Relaxed point defects in La3Al5O12 (Ia-3d)

Each is one defect in a periodic cell, named by the atoms that it adds and removes. Nearby atoms may have rearranged, and its site needn't be the most stable one. Unless it was free, the lattice is the bulk crystal's, which may come from another functional.

One interstitial Al atom (Al21La12O48, charge +3), loosely relaxed in r2SCAN:
81
Lattice="6.2002 6.2002 -6.2002 6.2002 6.2002 6.2002 6.2002 -6.2002 -6.2002" pbc="T T T"
O 12.045 0.831 -10.638
Al 10.756 1.561 -9.788
O 11.057 3.182 -8.987
O 13.724 2.567 -8.896
Al 10.51 -0.925 -8.519
O 9.857 0.753 -8.546
Al 12.447 3.013 -7.761
O 9.912 -2.34 -7.535
O 8.746 3.577 -7.492
O 6.809 -4.273 -6.657
O 7.985 -0.411 -6.685
O 11.894 1.753 -6.655
O 12.891 4.357 -6.696
Al 6.228 -6.108 -6.217
La 15.505 4.633 -6.209
Al 9.301 4.704 -6.202
Al 12.369 6.156 -6.227
Al 9.296 -1.454 -6.095
La 9.257 1.596 -6.136
O 6.732 1.872 -5.757
O 8.055 5.863 -5.656
O 14.183 6.591 -5.666
O 10.599 -0.365 -5.643
O 14.902 2.613 -4.977
O 8.852 -2.659 -4.916
O 9.852 3.565 -4.949
La 6.541 -2.838 -4.762
La 12.358 3.099 -4.694
Al 6.214 3.165 -4.618
O 6.64 -0.493 -4.361
O 12.835 0.585 -4.371
O 11.926 5.64 -4.408
O 8.887 1.299 -3.65
O 15.827 4.784 -3.746
O 9.713 7.489 -3.671
O 4.935 2.605 -3.468
O 7.519 3.66 -3.517
O 13.665 8.798 -3.455
La 4.693 0.188 -3.166
Al 15.385 3.045 -3.235
La 13.862 6.191 -3.164
Al 7.784 0.023 -3.077
La 10.867 0.018 -3.082
Al 9.33 3.136 -3.125
La 7.713 6.197 -3.136
Al 10.818 6.213 -3.115
Al 9.351 9.282 -3.063
O 11.108 2.561 -2.702
O 13.645 3.678 -2.724
O 8.888 -1.268 -2.552
O 2.685 1.364 -2.521
O 9.716 4.935 -2.537
O 11.971 6.784 -1.854
O 6.64 0.555 -1.821
O 5.923 5.445 -1.742
Al 12.37 3.141 -1.596
La 6.405 2.995 -1.487
La 12.341 9.348 -1.492
O 9.875 8.875 -1.276
O 8.801 2.672 -1.249
O 4.369 -0.409 -0.64
O 8.065 6.572 -0.57
O 10.588 0.444 -0.534
O 11.813 4.424 -0.459
Al 9.258 1.491 -0.028
La 3.16 1.582 -0.03
La 9.348 4.658 -0.041
Al 12.383 6.277 -0.041
Al 9.299 7.733 -0.042
Al 6.271 6.172 0.051
O 5.631 1.819 0.453
O 6.814 4.349 0.5
O 10.597 6.65 0.543
O 11.881 10.668 0.481
O 9.751 2.46 1.444
Al 6.169 3.104 1.585
O 8.91 5.08 2.524
O 4.924 3.669 2.712
Al 9.026 3.441 3.133
Al 7.739 6.313 3.122
O 6.657 5.708 4.394

One interstitial Al atom (Al21La12O48, charge +1), loosely relaxed in r2SCAN:
81
Lattice="6.2002 6.2002 -6.2002 6.2002 6.2002 6.2002 6.2002 -6.2002 -6.2002" pbc="T T T"
O 11.914 0.716 -10.623
Al 10.947 0.004 -9.247
O 13.66 2.55 -8.867
O 9.739 1.254 -8.792
O 11.96 -0.316 -7.808
Al 12.395 3.123 -7.758
O 8.748 3.536 -7.499
O 8.052 -0.489 -6.823
O 6.735 -4.356 -6.665
O 12.93 4.427 -6.655
O 11.867 1.915 -6.565
La 9.446 1.501 -6.385
La 15.382 4.685 -6.296
Al 9.301 -1.568 -6.193
Al 9.26 4.636 -6.191
Al 12.463 0.078 -6.101
O 6.984 1.69 -5.944
O 7.956 5.751 -5.659
O 10.56 -0.446 -5.569
O 14.186 6.681 -5.639
O 8.743 -2.681 -4.922
O 15.001 2.689 -4.86
O 9.866 3.484 -4.941
La 12.328 3.195 -4.668
La 6.183 -3.112 -4.646
O 6.588 -0.508 -4.364
O 11.954 5.705 -4.401
O 12.791 0.637 -4.335
Al 7.091 2.046 -4.263
Al 5.363 4.115 -4.192
O 5.378 2.356 -3.757
O 8.603 1.18 -3.723
O 15.976 4.808 -3.733
O 9.679 7.476 -3.671
O 7.669 3.545 -3.532
O 13.66 8.759 -3.493
La 4.611 -0.009 -3.065
La 10.805 0 -3.123
La 7.687 6.136 -3.1
Al 10.84 6.256 -3.113
La 13.945 6.261 -3.142
Al 9.307 9.245 -3.088
Al 7.688 -0.197 -3.013
Al 15.218 3.098 -3.019
Al 9.402 3.228 -3.029
O 4.906 -2.529 -2.672
O 11.078 2.533 -2.687
O 13.566 3.707 -2.67
O 8.881 -1.349 -2.528
O 2.646 1.313 -2.539
O 9.764 4.971 -2.535
O 11.993 6.762 -1.861
O 6.612 0.541 -1.813
Al 12.328 3.108 -1.544
La 6.195 3.286 -1.5
La 12.391 9.326 -1.459
O 8.757 2.741 -1.276
O 3.621 3.52 -1.34
O 9.849 8.87 -1.261
O 10.501 0.496 -0.614
O 4.336 -0.416 -0.536
O 8.048 6.667 -0.47
O 11.821 4.382 -0.427
Al 12.325 0.091 -0.056
Al 12.424 6.152 -0.089
Al 6.16 0.069 0.001
La 3.074 1.537 0.038
Al 9.261 1.607 0.006
La 9.308 4.706 0.031
Al 9.345 7.774 0.042
O 11.647 10.725 0.318
O 5.607 1.888 0.409
O 6.764 4.428 0.506
O 10.637 6.646 0.534
O 9.808 2.724 1.289
Al 6.185 3.121 1.587
O 8.843 4.969 2.559
O 4.914 3.642 2.723
Al 9.267 3.138 3.08
Al 7.71 6.232 3.109
O 6.57 5.684 4.356

One interstitial Al atom (Al21La12O48, charge +2, atomic moments summing to 0.5 μB), loosely relaxed in r2SCAN:
81
Lattice="6.2002 6.2002 -6.2002 6.2002 6.2002 6.2002 6.2002 -6.2002 -6.2002" pbc="T T T"
O 11.94 0.635 -10.586
O 9.929 -1.38 -9.883
Al 10.911 0.085 -9.231
O 13.664 2.554 -8.883
O 9.711 1.287 -8.78
O 11.972 -0.404 -7.889
Al 12.395 3.119 -7.765
O 8.742 3.548 -7.496
O 8.054 -0.486 -6.828
O 6.726 -4.351 -6.654
O 12.934 4.411 -6.653
O 11.856 1.878 -6.607
La 9.417 1.517 -6.366
La 15.391 4.69 -6.305
Al 9.306 -1.568 -6.202
Al 9.251 4.643 -6.184
Al 12.442 0.054 -6.132
O 6.958 1.695 -5.941
O 7.961 5.772 -5.65
O 10.571 -0.438 -5.604
O 14.194 6.667 -5.631
O 8.745 -2.673 -4.923
O 15.022 2.72 -4.854
O 9.838 3.484 -4.929
La 6.182 -3.096 -4.654
La 12.334 3.165 -4.68
O 6.596 -0.472 -4.355
O 12.791 0.627 -4.354
O 11.962 5.675 -4.394
Al 7.047 2.038 -4.262
Al 5.387 4.101 -4.212
O 8.585 1.24 -3.696
O 5.337 2.377 -3.719
O 9.705 7.488 -3.664
O 7.567 3.594 -3.562
O 13.658 8.752 -3.488
La 10.811 0.013 -3.125
Al 9.365 3.225 -3.05
La 7.738 6.218 -3.075
Al 10.847 6.241 -3.115
La 13.937 6.245 -3.139
Al 9.319 9.268 -3.096
Al 7.691 -0.172 -2.997
La 4.604 -0.04 -3.049
Al 15.248 3.069 -3.008
O 4.908 -2.532 -2.682
O 11.071 2.55 -2.692
O 13.589 3.702 -2.682
O 8.886 -1.328 -2.528
O 2.648 1.294 -2.542
O 9.739 4.973 -2.542
O 11.999 6.755 -1.867
O 6.604 0.552 -1.796
Al 12.333 3.113 -1.553
La 6.199 3.2 -1.454
La 12.391 9.327 -1.468
O 8.73 2.738 -1.286
O 3.631 3.5 -1.332
O 9.845 8.878 -1.262
O 10.51 0.494 -0.607
O 4.34 -0.421 -0.526
O 8.04 6.672 -0.486
O 11.826 4.387 -0.429
Al 12.344 0.085 -0.066
Al 12.419 6.157 -0.092
Al 6.157 0.044 0.015
La 3.077 1.535 0.039
Al 9.261 1.604 0.001
La 9.306 4.707 0.029
Al 9.343 7.78 0.045
O 11.681 10.724 0.324
O 5.618 1.87 0.436
O 6.758 4.413 0.49
O 10.628 6.645 0.538
O 9.819 2.717 1.282
Al 6.186 3.122 1.6
O 8.835 4.956 2.549
O 4.915 3.664 2.721
Al 9.254 3.141 3.08
Al 7.706 6.223 3.097
O 6.567 5.688 4.35
